Relaxed surfaces of MoFe2Ga4 (I4/mmm)

Miller indices refer to the conventional cell with roughly a = 5.5 Å, c = 7.2 Å. A slab's termination, or an adsorbate's site, needn't be the most stable one. Unless it was free, the lattice is the bulk crystal's, which may come from another functional.

A (101) slab (12 Fe, 24 Ga and 6 Mo atoms, net moment 33.4 μB), relaxed in r2SCAN:
42
Lattice="5.473 0 0 0 9.0437 0 0 0 27.651" pbc="T T F"
Ga 3.971 6.217 7.373
Ga 2.438 8.659 7.355
Fe 1.417 6.245 7.515
Ga 1.261 3.432 9.131
Ga 3.974 3.407 9.208
Fe 5.366 1.212 9.441
Mo 2.613 1.127 9.487
Fe 2.599 5.642 9.467
Mo 5.339 5.676 9.503
Ga 1.177 7.966 9.53
Ga 4.033 8.007 9.569
Ga 3.98 1.824 11.602
Ga 1.242 1.853 11.593
Fe 5.338 4.05 11.621
Ga 1.235 6.303 11.661
Ga 3.953 6.299 11.653
Fe 2.59 8.588 11.675
Ga 1.23 0.161 13.825
Ga 3.967 0.156 13.826
Fe 2.601 2.417 13.803
Mo 5.336 2.42 13.807
Ga 1.232 4.68 13.826
Ga 3.969 4.681 13.825
Mo 2.6 6.941 13.844
Fe 5.337 6.944 13.848
Fe 5.326 0.773 15.976
Ga 1.216 3.061 15.998
Ga 3.972 3.058 15.99
Fe 2.602 5.311 16.03
Ga 1.244 7.536 16.049
Ga 3.978 7.508 16.058
Ga 1.297 1.354 18.082
Ga 3.914 1.395 18.121
Mo 2.602 3.685 18.148
Fe 5.336 3.718 18.184
Fe 2.63 8.149 18.21
Mo 5.349 8.234 18.164
Ga 1.237 5.954 18.443
Ga 3.998 5.929 18.52
Fe 4.154 3.116 20.136
Ga 5.174 0.702 20.296
Ga 1.234 3.144 20.278

A (101) slab (6 Fe, 12 Ga and 3 Mo atoms, net moment 16.6 μB), relaxed in r2SCAN with the first 7 atoms held:
21
Lattice="5.2854 0 0 2.4518 4.6823 0 0 0 25.4725" pbc="T T F"
Mo 2.834 1.715 11.647
Ga 5.476 1.715 11.647
Ga 4.06 4.056 11.647
Fe 6.702 4.056 11.647
Ga 3.025 0.231 13.826
Ga 1.608 2.572 13.826
Fe 4.25 2.572 13.826
Ga 2.711 0.047 7.074
Ga 1.299 2.38 7.074
Fe 3.962 2.398 7.273
Mo 0.096 0.058 7.393
Fe 1.415 0.856 9.45
Ga 4.043 0.857 9.425
Ga 2.635 3.184 9.425
Fe 1.824 1.104 16.012
Ga 4.471 1.102 16.01
Ga 3.05 3.45 16.01
Mo 5.682 3.439 15.989
Fe 6.933 4.196 18.113
Ga 5.781 1.862 18.259
Ga 4.331 4.258 18.259

A (110) slab (6 Fe, 12 Ga and 3 Mo atoms, net moment 17.3 μB), relaxed in r2SCAN with the first 7 atoms held:
21
Lattice="5.2854 0 0 -0.3818 5.2716 0 0 0 24.2549" pbc="T T F"
Mo 0 0 11.16
Ga 2.643 0 11.16
Ga -0.191 2.636 11.16
Ga 1.226 1.318 13.095
Fe 3.869 1.318 13.095
Fe 1.035 3.954 13.095
Ga 3.678 3.954 13.095
Ga 2.643 0 7.138
Ga -0.191 2.636 7.138
Mo 2.452 2.636 7.394
Ga 1.169 1.257 9.13
Ga 3.734 4.015 9.13
Fe 3.82 1.363 9.242
Fe 1.083 3.909 9.242
Mo 2.452 2.636 14.986
Ga 2.643 0 15.074
Ga -0.191 2.636 15.074
Fe 3.739 1.438 16.936
Fe 1.164 3.834 16.936
Ga 1.118 1.202 17.084
Ga 3.786 4.07 17.084

A (100) slab (16 Fe, 32 Ga and 8 Mo atoms, net moment 47 μB), relaxed in r2SCAN:
56
Lattice="9.0437 0 0 2.4195 8.714 0 0 0 25.526" pbc="T T F"
Mo 7.059 8.524 7.536
Fe 0.156 0.146 7.683
Ga 5.033 2.111 8.535
Ga 6.208 6.346 8.486
Ga 6.898 0.002 8.563
Ga 2.418 0.103 8.626
Ga 0.775 2.415 8.647
Ga 1.839 6.563 8.607
Ga 7.929 4.285 8.679
Ga 3.23 4.135 8.764
Fe 8.561 6.528 9.898
Fe 7.386 2.168 10.004
Mo 5.606 4.263 9.977
Fe 10.13 4.561 9.955
Fe 4.059 6.504 9.971
Fe 7.076 8.54 10.044
Mo 0.112 0.105 10.126
Ga 5.04 2.124 11.344
Ga 6.242 6.501 11.345
Ga 2.325 0.037 11.405
Ga 6.849 0.094 11.405
Ga 0.688 2.243 11.39
Ga 3.412 4.315 11.404
Ga 7.93 4.303 11.374
Ga 1.896 6.592 11.385
Fe 8.605 6.57 12.508
Fe 5.721 4.354 12.649
Mo 10.248 4.378 12.733
Mo 4.516 0.021 12.793
Fe 11.453 8.711 12.877
Fe 2.874 2.213 13.018
Ga 5.208 2.235 14.141
Ga 8.057 4.394 14.121
Ga 3.537 4.451 14.121
Ga 6.419 6.6 14.135
Ga 9.144 8.672 14.122
Ga 9.554 2.144 14.181
Ga 10.772 6.481 14.182
Ga 4.618 8.66 14.152
Mo 5.844 4.462 15.4
Fe 1.345 4.183 15.482
Fe 4.074 6.525 15.522
Mo 11.338 8.62 15.549
Fe 4.399 0.204 15.571
Fe 7.371 2.147 15.555
Fe 2.83 2.171 15.628
Ga 8.962 8.492 16.762
Ga 4.616 8.642 16.847
Ga 5.151 2.206 16.919
Ga 8.15 4.46 16.9
Ga 6.506 6.772 16.879
Ga 9.52 1.989 17.04
Ga 3.586 4.359 16.963
Ga 10.765 6.469 16.991
Fe 5.887 4.503 17.843
Mo 1.327 4.167 17.99

A (211) slab (20 Fe, 40 Ga and 10 Mo atoms, net moment 55.1 μB), relaxed in r2SCAN with the first 20 atoms held:
70
Lattice="5.2854 0 0 -1.1455 17.6072 0 0 0 26.1667" pbc="T T F"
Fe 1.417 1.368 11.925
Ga 4.06 1.368 11.925
Ga -0.191 5.77 11.925
Ga 0.844 10.172 11.925
Fe 3.487 10.172 11.925
Ga 1.879 14.573 11.925
Mo 0 3.402 13.083
Ga 2.643 3.402 13.083
Fe 1.035 7.804 13.083
Ga 3.678 7.804 13.083
Ga -0.573 12.206 13.083
Mo 2.07 12.206 13.083
Ga 0.462 16.608 13.083
Fe 3.105 16.608 13.083
Ga 0.191 1.035 14.242
Ga 1.226 5.437 14.242
Fe 3.869 5.437 14.242
Ga 2.261 9.839 14.242
Fe 0.653 14.24 14.242
Ga 3.296 14.24 14.242
Ga 1.338 2.039 7.411
Fe 3.969 1.911 7.562
Ga -0.054 4.137 8.246
Ga 1.753 13.145 8.167
Ga 1.093 8.422 8.343
Ga 2.92 17.143 8.349
Ga 2.66 10.755 8.373
Mo 2.609 4.019 8.55
Fe 0.282 17.347 8.506
Fe 3.679 8.479 8.6
Mo 4.401 12.838 8.582
Ga 3.77 6.111 9.448
Ga -0.167 10.503 9.408
Fe 1.14 6.153 9.498
Ga 0.357 14.951 9.454
Fe 3.044 14.934 9.56
Ga 2.696 1.698 9.682
Ga 1.236 3.786 10.733
Fe 0.597 12.57 10.739
Ga -1.012 16.949 10.743
Fe 3.892 3.749 10.756
Mo -0.325 8.136 10.799
Ga 2.31 8.115 10.77
Ga 3.237 12.53 10.758
Mo 1.63 16.938 10.788
Fe 1.474 3.049 15.393
Ga -0.191 7.427 15.432
Mo 2.446 7.453 15.401
Ga 0.791 11.851 15.379
Fe 3.418 11.935 15.438
Mo -0.771 16.275 15.379
Ga 1.883 16.257 15.392
Ga 4.14 3.138 15.455
Fe 4.21 0.706 16.483
Fe 0.985 9.522 16.518
Ga 3.609 9.557 16.511
Ga 1.542 0.723 16.56
Ga 2.593 5.072 16.739
Fe 1.983 13.775 16.664
Ga -0.646 13.893 16.743
Mo 2.85 2.664 17.615
Fe 3.714 7.175 17.644
Mo -0.384 11.482 17.618
Fe 0.616 15.907 17.574
Ga 1.098 7.231 17.797
Ga 3.194 15.898 17.772
Ga 0.204 2.834 17.876
Ga 2.24 11.51 17.944
Ga 2.969 0.356 18.748
Ga -0.424 9.206 18.817
